Relaxed structures: BiSr on amorphous HfO2

The learned potential PET-MAD made the oxide and the electrode by melting and quenching. DFT then relaxed the atoms toward forces of 0.1 eV/Å.

A periodic stack of oxide and electrode (Bi13Hf42O84Sr13), relaxed in r2SCAN:
152
Lattice="10.5 0 0 0 10.5 0 0 0 24.741" pbc="T T T"
O 8.836 3.251 0.243
Hf 3.939 5.96 0.24
Hf 5.44 0.301 0.409
O 1.191 2.375 0.913
O 6.963 9.362 0.927
Hf 6.911 7.244 1.115
O 0.067 7.917 1.105
O 9.02 0.937 1.608
O 0.573 4.837 1.635
O 3.438 4.486 1.679
O 5.491 5.967 1.668
O 3.038 7.066 1.712
O 1.822 10.183 1.7
O 4.588 9.671 1.875
Hf 10.308 9.784 1.967
O 6.066 1.262 2.18
O 8.506 6.575 2.35
Hf 1.976 3.445 2.47
Hf 10.46 6.47 2.571
Hf 3.042 8.858 2.736
O 6.485 7.867 3.078
O 8.769 9.07 3.089
Hf 6.778 9.852 3.05
Hf 9.085 2.098 3.311
Hf 4.232 5.613 3.288
O 3.006 2.001 3.533
O 1.024 8.034 3.453
O 5.46 3.923 3.617
O 10.403 0.418 3.736
Hf 5.031 1.936 3.752
O 0.423 3.02 3.768
O 8.152 3.679 4.147
O 2.411 4.803 4.052
O 7.826 0.889 4.183
O 3.919 7.499 4.199
O 5.221 0.001 4.408
Hf 8.115 7.392 4.373
O 9.804 5.934 4.468
O 2.422 9.921 4.514
Hf 1.431 1.227 4.828
O 7.308 9.2 5.207
O 6.812 6.248 5.336
O 4.45 5.234 5.41
Hf 1.16 8.553 5.407
Hf 9.717 4.107 5.542
Hf 6.472 4.248 5.475
O 9.866 1.998 5.647
O 9.666 8.387 5.586
Hf 9.06 10.406 5.575
O 5.752 2.231 5.665
Hf 2.664 4.222 6.059
Hf 4.305 7.175 6.172
O 2.367 2.299 6.265
O 0.677 10.361 6.302
Hf 6.019 10.497 6.286
O 2.338 7.429 6.55
O 0.863 4.724 6.641
O 8.152 4.095 6.732
O 5.311 8.683 6.9
O 7.833 0.494 7.021
Sr 1.733 0.904 8.288
Bi 4.532 4.878 8.449
Sr 7.853 2.435 8.505
Sr 1.29 6.293 8.639
Sr 6.269 7.76 9.051
Bi 5.007 0.751 9.253
Bi 3.228 8.934 10.011
Bi 9.392 8.386 10.059
Bi 0.359 3.236 10.162
Sr 3.592 2.764 11.652
Sr 9.12 5.586 11.828
Bi 5.815 5.374 11.991
Sr 0.835 9.948 12.248
Sr 7.013 9.259 12.497
Bi 3.787 7.791 12.709
Bi 0.396 2.844 13.184
Bi 4.249 0.094 13.97
Bi 9.038 0.781 14.352
Bi 7.22 6.12 14.698
Sr 6.341 2.655 15.069
Bi 3.2 3.956 15.607
Sr 0.044 5.327 15.746
Sr 1.658 0.927 15.914
Sr 4.428 7.569 16.525
Sr 8.242 8.707 16.616
Bi 1.04 8.182 17.136
O 5.886 1.964 17.559
O 8.465 0.227 18.014
O 0.54 1.896 18.012
O 6.177 9.186 18.111
Hf 4.459 3.234 18.172
O 0.037 4.93 18.158
O 7.939 6.985 18.496
Hf 1.415 3.586 18.681
O 5.034 6.9 18.732
Hf 10.278 0.233 18.829
Hf 6.643 0.532 18.759
O 3.091 4.733 18.807
O 3.125 2.128 19.087
Hf 9.517 6.2 19.381
O 5.588 4.309 19.532
O 1.717 10.316 19.537
Hf 6.537 7.882 19.67
O 9.946 8.78 19.761
O 7.367 1.823 20.201
O 8.821 4.345 20.199
Hf 4.168 5.823 20.155
O 5.128 0.586 20.307
Hf 1.471 8.428 20.325
Hf 3.185 0.669 20.599
O 7.229 9.688 20.594
O 9.894 0.832 20.701
O 1.065 3.65 20.674
O 2.439 6.673 20.66
Hf 7.01 3.691 20.751
O 0.043 6.441 21.135
O 8.117 7.241 21.082
O 3.223 9.21 21.184
O 5.21 7.308 21.303
Hf 9.941 2.678 21.474
Hf 9.054 9.113 21.589
O 3.546 4.543 21.708
Hf 6.595 0.812 21.971
O 5.582 2.664 22.113
Hf 1.607 5.386 22.113
O 0.624 8.999 22.059
O 7.147 4.97 22.296
O 2.697 1.485 22.371
O 8.115 2.591 22.462
O 10.05 4.382 22.658
Hf 8.878 6.16 22.713
O 8.263 0.004 22.842
Hf 4.211 8.36 22.788
Hf 3.856 3.086 23.112
O 5.327 10.086 23.122
O 0.14 1.988 23.342
O 9.206 8.027 23.338
O 2.779 6.863 23.362
O 2.175 4.14 23.778
O 0.399 6.146 23.825
O 2.564 9.389 23.942
Hf 7.059 3.858 23.973
Hf 0.788 8.165 23.958
Hf 8.918 1.224 24.327
O 6.795 1.626 24.309
O 5.08 4.274 24.265
O 5.247 7.412 24.326
Hf 1.887 0.748 24.398
O 7.821 5.778 24.52
Hf 0.247 3.94 24.564
O 10.489 10.219 24.608
O 3.794 1.527 24.719

A periodic stack of oxide and electrode (Bi13Hf42O84Sr13), relaxed in r2SCAN:
152
Lattice="10.5 0 0 0 10.5 0 0 0 24.474" pbc="T T T"
O 0.529 0.926 0.079
O 6.295 9.114 0.081
O 4.694 1.255 0.184
O 9.148 8.152 0.236
Hf 7.065 0.44 0.261
O 7.167 2.484 0.578
O 0.846 6.028 0.858
Hf 2.299 7.575 0.853
O 3.487 9.29 1.137
O 4.603 3.536 1.381
O 2.438 1.523 1.578
O 9.876 3.604 1.629
O 8.413 10.398 1.647
O 7.005 7.424 1.724
O 4.046 6.774 1.756
Hf 5.277 8.545 1.835
Hf 0.394 1.75 1.9
Hf 9.649 8.738 2.141
O 5.835 0.031 2.184
O 6.678 5.008 2.18
Hf 4.374 1.605 2.303
Hf 7.813 3.38 2.391
O 1.207 8.233 2.456
O 9.398 6.746 2.624
Hf 4.414 4.99 2.728
Hf 0.196 5.18 2.674
O 2.34 4.927 2.884
O 0.292 0.009 2.965
O 6.414 2.201 3.25
O 8.934 1.819 3.32
Hf 7.404 6.508 3.526
Hf 7.421 0.351 3.625
O 0.869 2.728 3.667
O 8.378 8.868 3.739
O 3.475 0.295 3.828
O 3.921 3.025 3.844
O 8.711 4.694 3.831
O 5.695 8.235 3.807
Hf 1.838 9.505 4.089
O 5.574 5.564 4.335
Hf 2.242 3.826 4.751
O 0.658 5.269 4.818
Hf 10.228 1.536 4.939
O 5.998 0.213 5.131
O 3.02 8.154 5.127
O 0.482 8.143 5.171
O 8.685 0.256 5.341
O 8.289 6.896 5.387
O 1.006 0.122 5.508
Hf 4.223 1.493 5.529
Hf 4.88 8.819 5.602
O 3.216 5.345 5.664
Hf 9.167 8.674 5.721
Hf 9.195 5.001 5.932
O 2.421 2.308 6.026
O 9.677 2.986 6.132
O 7.275 4.505 6.2
Hf 1.703 6.701 6.173
Hf 5.367 5.096 6.32
O 5.132 3.016 6.42
O 5.452 7.267 6.684
O 3.964 10.375 6.655
Sr 7.363 1.988 6.852
O 10.42 6.221 7.043
Sr 1.832 0.434 7.779
Bi 8.749 9.606 8.518
Bi 3.014 5.228 8.828
Bi 7.477 4.571 8.99
Sr 5.99 7.634 9.086
Bi 2.629 8.155 9.256
Sr 10.226 6.516 9.389
Sr 9.085 1.903 10.448
Bi 1.872 2.453 10.355
Sr 4.885 3.628 11.234
Bi 8.124 5.091 11.896
Bi 6.491 0.205 11.992
Sr 2.181 10.05 12.159
Sr 0.639 3.701 13.202
Sr 8.228 8.04 13.395
Bi 9.315 0.627 13.628
Sr 7.11 3.071 14.492
Bi 3.164 7.649 14.471
Bi 3.824 4.327 14.605
Bi 5.191 9.919 14.652
Bi 2.916 1.288 14.987
Bi 8.836 5.745 15.695
Sr 1.427 5.226 16.819
Sr 5.7 6.729 16.781
Sr 2.174 9.299 17.51
O 6.806 0.077 17.727
O 1.764 3.014 17.839
O 8.876 2.997 17.801
Hf 3.606 2.25 17.853
O 5.559 2.873 18.028
O 0.502 0.521 18.411
O 4.41 8.289 18.379
O 3.77 0.431 18.485
Hf 7.332 1.851 18.494
O 4.566 5.452 18.516
O 1.833 6.781 18.548
Hf 8.522 5.023 18.607
O 7.308 6.696 18.727
Hf 0.115 2.473 18.844
O 10.469 4.777 18.945
Hf 5.436 9.95 18.968
O 9.689 8.089 19.429
Hf 3.526 6.881 19.598
O 8.921 1.279 19.803
O 7.308 3.76 19.76
Hf 5.218 4.149 19.809
O 3.632 2.837 19.929
Hf 10.367 9.96 19.977
O 6.25 1.076 20.06
Hf 0.527 6.535 20.119
O 1.686 9.001 20.11
Hf 7.882 7.678 20.386
O 6.152 8.835 20.531
O 0.804 2.398 20.745
O 8.787 5.819 20.705
O 3.571 5.128 20.847
O 8.617 9.621 21.115
O 6.039 5.549 21.217
Hf 2.411 3.441 21.541
O 1.075 5.051 21.464
O 4.065 7.653 21.453
Hf 7.63 1.232 21.559
Hf 7.716 4.503 22.01
Hf 2.138 8.416 22.029
O 0.429 10.319 21.961
O 8.91 2.821 22.088
O 0.142 7.498 22.101
O 6.363 2.87 22.151
O 7.681 7.856 22.55
Hf 5.481 8.944 22.547
Hf 4.443 5.83 22.601
O 6.321 0.27 22.728
O 2.315 1.688 22.756
Hf 0.126 1.824 22.759
O 3.648 9.722 22.81
Hf 9.537 9.085 22.958
O 3.813 3.956 23.093
O 8.738 0.512 23.36
O 0.77 3.612 23.448
Hf 0.442 5.548 23.363
O 2.523 6.633 23.397
O 8.871 5.515 23.486
O 6.36 4.972 23.696
O 5.357 7.216 23.702
Hf 5.407 3.095 24.005
O 1.402 8.982 24.037
Hf 2.625 0.356 24.252
Hf 7.368 6.833 24.29

A periodic stack of oxide and electrode (Bi13Hf42O84Sr13), relaxed in r2SCAN:
152
Lattice="10.5 0 0 0 10.5 0 0 0 24.2005" pbc="T T T"
O 6.124 1.032 0.024
O 0.84 0.847 0.163
Hf 0.691 4.518 0.423
O 7.327 3.226 0.718
Hf 5.711 9.688 0.87
O 9.473 6.015 0.982
O 4.351 2.845 1.215
O 6.825 5.678 1.222
O 1.566 6.357 1.236
O 9.884 3.212 1.264
Hf 0.108 7.907 1.435
O 9.443 9.552 1.421
O 3.862 0.185 1.514
O 4.13 6.522 1.531
O 7.151 8.15 1.51
Hf 9.949 1.103 1.664
O 1.818 9.142 1.697
Hf 6.185 2.015 1.828
O 1.971 3.95 1.898
Hf 8.354 4.506 2.053
O 6.947 0.142 2.216
O 1.152 1.329 2.698
Hf 5.922 6.784 2.693
O 5.061 8.727 2.67
Hf 3.024 2.344 2.835
Hf 2.756 5.686 2.955
O 7.893 2.562 3.078
Hf 3.243 9.311 3.113
Hf 8.156 9.281 3.22
O 10.059 7.964 3.364
O 6.797 4.953 3.537
O 9.437 0.399 3.649
O 5.067 1.931 3.593
O 3.803 4.069 3.553
O 9.426 5.001 3.691
O 2.365 7.629 3.69
O 7.363 7.552 4.072
O 3.101 0.492 4.195
O 4.561 6.271 4.223
O 1.36 5.499 4.466
O 1.845 2.739 4.738
Hf 0.934 0.773 4.79
Hf 5.349 4.108 4.827
O 7.149 0.011 4.86
Hf 8.123 1.848 4.922
Hf 8.098 5.819 5.103
Hf 0.815 7.467 5.079
Hf 5.138 0.55 5.199
Hf 0.186 3.989 5.192
O 4.485 9.053 5.447
O 1.01 9.421 5.511
O 10.014 1.923 5.656
O 6.324 2.464 5.707
O 8.645 3.929 5.805
O 6.321 5.561 6.05
O 9.614 6.801 6.077
Hf 4.375 7.165 6.078
O 4.073 4.171 6.357
O 2.419 7.186 6.488
O 4.096 1.182 6.704
Hf 2.742 2.715 6.77
O 1.021 4.009 6.995
Sr 2.627 9.796 7.567
Sr 6.092 3.785 8.022
Sr 10.165 2.301 8.271
Sr 8.408 7.876 8.33
Sr 1.851 5.74 8.558
Bi 5.124 7.254 8.892
Bi 7.448 0.561 9.137
Bi 3.077 2.687 9.705
Bi 8.525 4.693 10.239
Bi 10.189 10.206 10.475
Bi 2.307 7.77 11.287
Sr 5.407 9.428 11.441
Bi 9.76 7.269 11.558
Bi 0.38 3.426 11.721
Sr 4.534 5.13 11.678
Sr 7.878 1.672 12.45
Bi 4.196 1.831 12.668
Sr 1.423 10.36 13.678
Bi 8.016 8.875 13.893
Bi 2.835 6.922 14.187
Bi 9.975 2.888 14.791
Sr 10.064 6.342 15.031
Sr 2.71 3.621 15.217
Sr 5.4 7.976 15.921
Bi 4.406 0.667 15.979
Sr 8.49 0.22 16.684
O 3.842 4.277 17.445
O 0.55 6.694 17.488
O 0.343 10.191 17.674
O 6.255 6.316 17.854
O 3.641 7.714 17.889
O 6.542 2.787 18.031
O 1.022 3.099 17.991
O 9.08 4.793 18.022
Hf 4.465 2.5 18.204
O 8.675 8.527 18.303
O 5.788 9.213 18.379
Hf 0.495 4.91 18.524
Hf 0.177 8.348 18.504
Hf 7.241 4.643 18.577
Hf 3.792 9.556 18.641
Hf 4.102 5.91 18.654
Hf 0.598 1.366 18.802
O 2.828 1.073 18.951
O 9.021 1.35 18.98
Hf 7.011 7.882 19.13
O 2.362 5.464 19.575
O 1.809 8.999 19.631
O 5.271 4.555 19.68
Hf 7.194 1.761 19.79
O 5.102 1.659 19.977
O 7.695 6.072 20.174
O 5.175 6.995 20.34
O 10.31 7.483 20.418
O 7.465 3.556 20.46
O 0.115 4.713 20.498
O 1.08 1.709 20.74
O 4.21 9.773 20.696
O 7.037 8.828 20.941
Hf 3.208 1.225 21.026
O 3.23 3.319 21.385
Hf 6.14 5.192 21.411
Hf 1.971 4.932 21.545
O 7.346 0.921 21.613
Hf 9.393 5.994 21.575
Hf 1.2 8.573 21.555
O 10.096 10.052 21.684
Hf 5.186 8.412 21.801
O 2.675 7.043 21.885
O 2.09 10.282 22.107
Hf 8.297 9.755 22.414
O 9.277 2.996 22.456
Hf 0.128 1.591 22.56
O 5.697 3.559 22.641
O 7.832 5.315 22.689
O 0.46 5.683 22.831
O 8.932 7.733 22.828
O 5.597 6.596 22.877
O 3.603 1.282 23.119
Hf 7.489 2.424 23.082
O 1.372 3.188 23.213
O 6.614 8.911 23.392
Hf 3.905 3.192 23.478
O 3.025 5.05 23.474
O 8.833 0.843 23.74
O 1.342 8.361 23.682
O 4.088 8.782 23.738
Hf 7.388 6.915 23.96
Hf 2.99 6.985 24.023
Hf 2.49 10.217 24.154

A periodic stack of oxide and electrode (Bi13Hf42O84Sr13), relaxed in r2SCAN:
152
Lattice="10.5 0 0 0 10.5 0 0 0 24.4458" pbc="T T T"
Hf 5.65 4.768 0.15
O 8.904 8.749 0.128
O 4.614 0.743 0.182
Hf 3.451 7.565 0.528
Hf 3.248 2.345 0.674
Hf 7.348 7.533 0.739
O 1.427 1.404 0.785
O 7.179 0.163 1.026
O 9.173 3.187 1.187
O 9.284 6.484 1.198
O 5.427 8.206 1.191
O 4.227 5.82 1.32
O 1.758 6.732 1.402
O 0.59 9.634 1.521
O 3.151 9.28 1.567
Hf 7.287 2.214 1.692
O 6.879 5.674 1.702
O 5.403 3.319 1.761
Hf 5.092 10.188 1.877
Hf 9.148 9.83 1.974
O 2.74 3.567 2.242
Hf 8.965 4.912 2.377
O 3.492 1.121 2.569
O 7.889 8.342 2.623
O 8.753 1.021 2.917
Hf 2.542 5.545 2.89
Hf 1.872 10.421 2.931
O 5.974 1.289 3.078
O 0.354 4.634 3.105
O 7.757 3.439 3.198
Hf 5.556 5.772 3.338
Hf 4.329 2.994 3.635
O 3.933 6.911 3.622
O 5.166 9.441 3.764
O 10.127 9.428 3.858
O 0.952 1.422 3.99
O 8.127 5.726 4.053
Hf 0.792 3.352 4.528
O 1.593 6.713 4.575
Hf 7.817 7.796 4.562
O 2.353 9.326 4.621
O 5.724 4.202 4.687
O 2.699 4.168 4.802
Hf 9.22 0.728 4.903
Hf 5.913 0.451 4.997
O 6.029 7.163 5.127
O 7.716 9.772 5.085
Hf 7.668 3.777 5.21
Hf 4.171 8.325 5.174
O 4.445 1.807 5.316
O 9.542 2.764 5.25
Hf 0.573 8.568 5.497
O 7.375 1.759 5.601
O 9.371 7.421 5.763
Hf 2.222 5.745 6.15
O 0.453 4.685 6.213
O 10.388 10.289 6.346
O 4.921 9.784 6.355
O 7.979 5.102 6.718
O 3.734 6.975 6.676
O 1.035 7.227 7.079
Hf 9.699 5.979 7.252
Sr 4.178 1.3 7.74
Sr 5.961 6.303 7.69
Sr 9.978 0.595 8.686
Sr 2.215 7.389 9.231
Bi 7.809 3.325 9.328
Bi 8.783 7.994 9.385
Bi 4.08 4.184 9.547
Bi 0.721 4.284 9.475
Bi 5.671 9.079 9.858
Bi 2.613 10.368 10.388
Sr 5.619 1.568 11.681
Sr 8.238 5.615 11.697
Bi 8.948 1.954 11.832
Sr 1.887 2.668 12.238
Bi 0.999 5.853 12.33
Sr 10.492 9.298 12.343
Sr 4.286 6.68 12.466
Bi 6.963 8.875 12.644
Bi 6.093 4.213 14.143
Bi 4.559 9.847 14.199
Sr 9.139 2.951 15.08
Bi 1.256 0.908 15.201
Bi 3.653 5.388 15.562
Sr 2.245 8.354 16.142
Sr 4.267 2.071 16.189
Sr 6.11 7.711 16.649
O 8.83 1.514 16.951
O 0.221 8.804 17.585
Hf 10.326 0.257 17.755
O 5.729 2.214 18.229
O 7.87 4.181 18.151
O 3.671 8.045 18.228
Hf 7.709 2.272 18.415
O 1.463 5.904 18.402
O 6.202 9.399 18.487
Hf 3.739 6.021 18.668
O 5.718 6.05 18.724
O 8.411 7.508 18.688
O 3.418 0.756 18.794
O 3.201 3.987 18.778
Hf 0.018 7.233 18.895
O 8.691 0.116 19.062
Hf 4.372 9.582 19.338
O 10.159 2.731 19.377
Hf 1.139 4.07 19.496
Hf 7.603 5.673 19.452
O 0.702 0.42 19.596
Hf 4.304 2.484 19.646
O 9.741 5.484 19.797
Hf 7.524 9.027 19.931
O 7.652 2.014 20.434
O 0.707 7.903 20.509
O 2.407 2.684 20.735
O 3.356 6.257 20.705
Hf 9.578 1.201 20.752
O 2.928 9.221 20.771
O 7.235 7.201 20.881
Hf 2.204 0.654 20.982
O 4.376 0.881 21.046
O 5.635 9.114 21.001
O 5.145 3.484 21.159
O 1.121 4.728 21.343
O 7.689 4.675 21.271
O 8.555 10.004 21.537
Hf 2.216 7.584 21.762
Hf 9.648 5.018 21.905
Hf 6.859 2.944 22.075
O 0.501 0.735 22.182
O 9.319 2.777 22.342
Hf 5.818 7.253 22.291
Hf 3.071 4.413 22.418
O 9.861 6.829 22.545
O 6.525 0.994 22.731
Hf 4.782 10.324 22.741
O 4.763 5.622 22.875
O 2.765 0.261 22.985
O 4.035 8.253 23.04
O 2.262 6.096 23.301
O 6.53 8.839 23.421
Hf 7.967 10.255 23.456
O 1.401 8.386 23.605
O 1.9 3.229 23.662
O 6.947 6.275 23.685
O 4.294 3.425 23.766
O 10.321 4.742 23.86
Hf 1.03 10.321 24.018
Hf 10.426 2.73 24.128
O 7.012 3.31 24.103
O 9.582 0.716 24.341
Hf 0.28 6.681 24.311

A periodic stack of oxide and electrode (Bi13Hf42O84Sr13), relaxed in r2SCAN:
152
Lattice="10.5 0 0 0 10.5 0 0 0 24.7147" pbc="T T T"
Hf 4.66 10.228 0.028
Hf 1.156 1.381 0.283
Hf 7.722 1.277 0.605
O 9.621 2.224 0.624
O 7.954 5.354 0.647
Hf 10.435 8.695 0.608
O 5.688 2.02 0.768
O 8.886 10.036 1.242
O 10.362 4.639 1.377
O 1.171 10.141 1.362
O 2.325 5.278 1.525
O 6.838 7.419 1.608
O 5.606 4.63 1.703
O 1.473 7.68 1.691
O 6.415 10.271 1.667
O 3.918 9.421 1.845
O 9.532 7.515 2.049
O 1.122 2.286 2.159
O 7.73 2.719 2.244
Hf 9.726 3.145 2.599
Hf 7.253 5.6 2.555
Hf 0.795 5.963 2.59
Hf 7.988 8.799 2.617
Hf 5.483 2.858 2.699
O 3.886 1.401 2.857
Hf 2.185 9.148 2.859
Hf 5.141 10.302 3.285
O 9.088 4.986 3.497
Hf 2.263 2.311 3.757
O 1.439 0.275 3.914
O 1.135 4.169 3.936
O 3.901 3.577 4.031
O 6.162 1.463 4.093
O 6.46 4.179 4.134
O 7.617 6.955 4.086
O 1.316 7.776 4.224
O 6.603 9.252 4.183
O 9.18 9.602 4.225
O 9.374 2.221 4.396
O 3.818 9.189 4.471
Hf 10.325 0.54 5.066
Hf 7.438 2.506 5.318
Hf 8.724 5.874 5.378
Hf 4.79 4.418 5.586
O 5.024 6.395 5.555
O 1.365 2.128 5.668
O 0.213 5.898 5.716
Hf 7.727 9.266 5.833
Hf 1.18 4.111 6.14
Hf 0.753 7.878 6.089
Hf 4.365 8.116 6.066
O 8.178 0.694 6.181
O 8.204 4.202 6.232
O 9.018 7.75 6.334
O 5.88 3.045 6.533
O 3.014 4.575 6.587
O 0.409 9.838 6.561
O 2.582 7.712 6.924
O 5.969 9.036 6.881
Sr 1.031 0.93 8.412
Sr 7.139 3.616 8.655
Bi 10.473 4.103 8.804
Sr 2.867 5.737 8.963
Sr 5.97 9.764 9.43
Bi 4.029 2.212 9.807
Bi 5.864 6.371 10.03
Bi 8.658 1.364 10.81
Bi 2.898 10.046 10.758
Sr 1.246 2.887 11.786
Bi 0.935 6.239 12.173
Sr 8.124 5.746 12.395
Bi 7.36 9.656 12.587
Sr 4.079 7.425 12.838
Sr 5.414 2.017 12.909
Sr 0.199 9.681 12.872
Bi 2.313 1.297 14.731
Bi 2.069 4.865 14.725
Bi 6.809 7.276 15.227
Bi 7.77 0.547 15.277
Bi 7.161 3.887 15.337
Bi 2.028 8.536 15.41
Sr 4.842 9.941 16.079
Sr 9.921 6.642 16.34
Sr 10.364 2.746 16.409
Sr 4.16 5.46 17.255
Hf 1.738 0.048 17.759
Hf 6.87 7.953 18.023
O 8.805 8.12 18.067
O 1.711 1.969 18.186
O 9.472 4.341 18.237
O 3.859 0.085 18.323
Hf 7.554 4.072 18.391
O 4.763 7.68 18.365
O 6.518 9.987 18.428
O 7.412 2.068 18.478
O 4.642 3.089 18.461
O 0.593 6.738 18.514
O 10.24 10.362 18.495
O 6.984 6.043 18.934
Hf 5.48 1.323 19.073
O 1.865 9.097 19.147
O 2.53 4.935 19.217
Hf 8.416 0.369 19.32
Hf 10.323 8.36 19.402
Hf 2.847 2.897 19.57
Hf 0.288 5.15 19.646
Hf 3.869 8.872 19.591
O 0.834 3.234 20.329
O 4.2 1.625 20.528
O 7.478 3.966 20.522
O 9.27 6.509 20.5
O 8.3 9.316 20.528
O 6.769 0.967 20.727
O 9.287 1.385 20.828
Hf 7.222 5.942 21.014
Hf 3.086 5.658 21.128
O 5.1 6.125 21.071
O 5.181 9.158 21.09
O 3.035 7.875 21.213
O 1.079 5.885 21.343
O 0.324 8.625 21.351
O 3.124 3.706 21.52
O 2.137 0.915 21.701
Hf 0.374 2.032 21.852
Hf 7.589 2.434 22.053
O 6.936 7.639 22.142
Hf 6.872 9.776 22.058
O 5.701 3.146 22.486
O 9.422 3.27 22.483
Hf 10.152 6.961 22.48
Hf 1.792 9.456 22.493
Hf 3.901 2.054 22.611
Hf 4.724 7.584 22.647
O 8.385 5.696 22.864
O 5.221 0.563 22.972
O 3.193 6.11 23.136
O 7.797 0.68 23.305
O 0.409 0.291 23.466
O 3.503 8.989 23.575
O 1.197 3.05 23.742
O 1.005 8.097 23.709
O 0.341 5.592 23.806
O 5.686 5.994 23.792
O 9.013 8.085 23.889
O 6.01 8.796 23.962
O 7.566 3.121 24.1
O 3.81 3.584 24.185
Hf 9.374 4.242 24.276
Hf 2.214 4.847 24.345
Hf 7.329 7.078 24.299
O 3.072 1.028 24.383
Hf 5.744 4.043 24.4

A periodic stack of oxide and electrode (Bi13Hf42O84Sr13), relaxed in r2SCAN:
152
Lattice="10.5 0 0 0 10.5 0 0 0 24.4386" pbc="T T T"
O 6.374 5.173 0.013
O 9.676 0.368 0.134
O 3.626 4.188 0.119
Hf 2.866 2.24 0.226
O 1.709 6.296 0.347
Hf 5.475 0.189 0.618
Hf 6.808 3.168 0.653
Hf 5.944 7.318 0.796
O 4.377 8.957 0.848
O 1.609 8.81 0.872
O 7.083 9.174 1.04
O 4.096 6.514 1.186
O 4.824 2.077 1.359
O 10.001 5.646 1.406
Hf 10.263 3.668 1.479
O 2.236 0.895 1.585
O 9.761 8.395 1.67
Hf 0.275 10.248 1.692
O 7.572 6.577 1.814
Hf 0.813 7.156 1.986
O 1.93 3.538 2.132
O 5.655 4.244 2.216
Hf 3.729 4.781 2.215
O 10.417 1.837 2.363
O 7.331 2.455 2.587
O 5.587 0.102 2.658
O 8.805 10.402 2.814
Hf 8.009 8.513 2.913
O 5.703 7.957 2.981
Hf 4.079 9.227 3.084
Hf 7.4 4.724 3.192
O 2.45 7.971 3.227
Hf 2.02 1.806 3.468
Hf 5.498 2.014 3.515
O 9.298 3.893 3.589
O 1.208 5.886 3.615
O 0.996 10.379 3.627
Hf 8.862 1.613 3.792
O 3.722 3.142 3.828
O 4.213 5.794 3.945
O 3.672 0.591 4.11
O 9.68 8.064 4.22
O 7.501 6.402 4.321
O 7.013 1.25 4.822
O 6.105 3.878 4.755
O 0.838 2.617 4.889
Hf 0.383 4.579 4.878
O 7.258 8.902 4.857
Hf 2.63 6.859 5.036
Hf 5.735 7.243 5.054
O 4.183 8.684 5.097
O 9.427 0.612 5.438
Hf 0.364 9.576 5.388
Hf 4.278 4.212 5.658
O 2.254 4.835 5.718
Hf 8.707 7.196 5.852
O 9.702 5.52 6.083
O 1.339 7.895 6.092
O 1.835 0.144 6.21
Hf 3.87 0.147 6.226
Hf 7.622 10.353 6.218
O 4.082 2.176 6.334
O 4.366 6.324 6.269
O 6.886 7.211 6.736
O 9.309 8.909 6.787
O 5.765 10.358 6.939
Sr 1.664 2.368 7.373
Sr 5.624 1.838 8.621
Sr 5.419 7.517 8.614
Bi 8.991 1.313 8.704
Sr 0.459 8.277 8.791
Bi 3.902 4.58 9.193
Bi 3.172 10.224 9.273
Bi 0.839 4.898 9.444
Bi 8.051 9.461 10.593
Bi 7.841 5.886 10.791
Sr 0.905 1.89 11.068
Bi 7.742 2.384 11.268
Sr 5.098 9.983 12.112
Sr 4.959 4.513 12.326
Bi 1.22 9.151 12.271
Sr 0.228 5.817 12.53
Bi 7.323 7.31 13.613
Sr 8.856 0.422 13.772
Bi 3.717 7.572 14.135
Bi 5.686 1.722 14.629
Bi 10.431 8.167 14.84
Bi 0.468 3.009 14.959
Sr 2.499 0.372 15.204
Sr 7.782 4.185 15.403
Sr 1.759 5.726 16.149
Sr 6.012 9.185 16.183
O 2.683 1.181 17.527
O 7.369 5.004 17.658
O 10.332 6.438 17.715
O 7.47 8.338 18.007
Hf 1.282 2.539 18.061
Hf 8.366 6.614 18.323
O 5.435 10.306 18.325
O 1.812 4.469 18.408
O 10.023 2.152 18.698
Hf 4.075 1.105 18.989
O 4.682 3.249 18.983
Hf 6.358 4.407 19.368
Hf 0.943 6.25 19.393
O 8.943 10.128 19.536
Hf 6.884 9.531 19.564
O 3.022 6.354 19.67
O 6.965 6.273 19.841
O 2.345 2.296 19.893
O 3.055 10.001 19.989
O 9.481 6.386 20.083
O 7.9 3.51 20.161
Hf 3.159 4.209 20.173
O 6.908 0.979 20.303
Hf 8.959 1.555 20.262
O 1.13 8.085 20.274
O 5.314 8.331 20.547
Hf 3.268 8.1 20.778
O 5.04 4.952 20.947
O 0.995 4.952 20.958
Hf 10.043 9.134 21.007
O 4.487 1.325 21.067
O 7.903 8.594 21.184
O 0.356 0.453 21.297
Hf 9.23 4.794 21.33
O 9.908 2.916 21.579
Hf 2.721 0.581 21.774
Hf 6.631 7.193 21.773
O 3.045 3.891 22.186
O 8.433 0.831 22.3
Hf 6.177 1.22 22.255
O 7.604 5.418 22.282
O 2.645 6.693 22.424
O 2.949 9.207 22.513
O 9.849 8.797 22.889
O 5.997 3.11 23.025
Hf 4.884 4.767 22.993
O 6.201 9.843 23.011
Hf 1.537 5.103 23.067
O 10.042 5.5 23.064
Hf 10.172 1.77 23.189
O 5.076 6.962 23.181
O 1.642 1.262 23.324
O 4.155 1.03 23.556
O 7.582 7.51 23.714
Hf 8.201 9.613 23.702
O 0.929 3.371 24.196
Hf 2.981 7.827 24.168
O 7.039 1.21 24.401
O 8.882 3.258 24.361
Hf 8.411 5.697 24.423
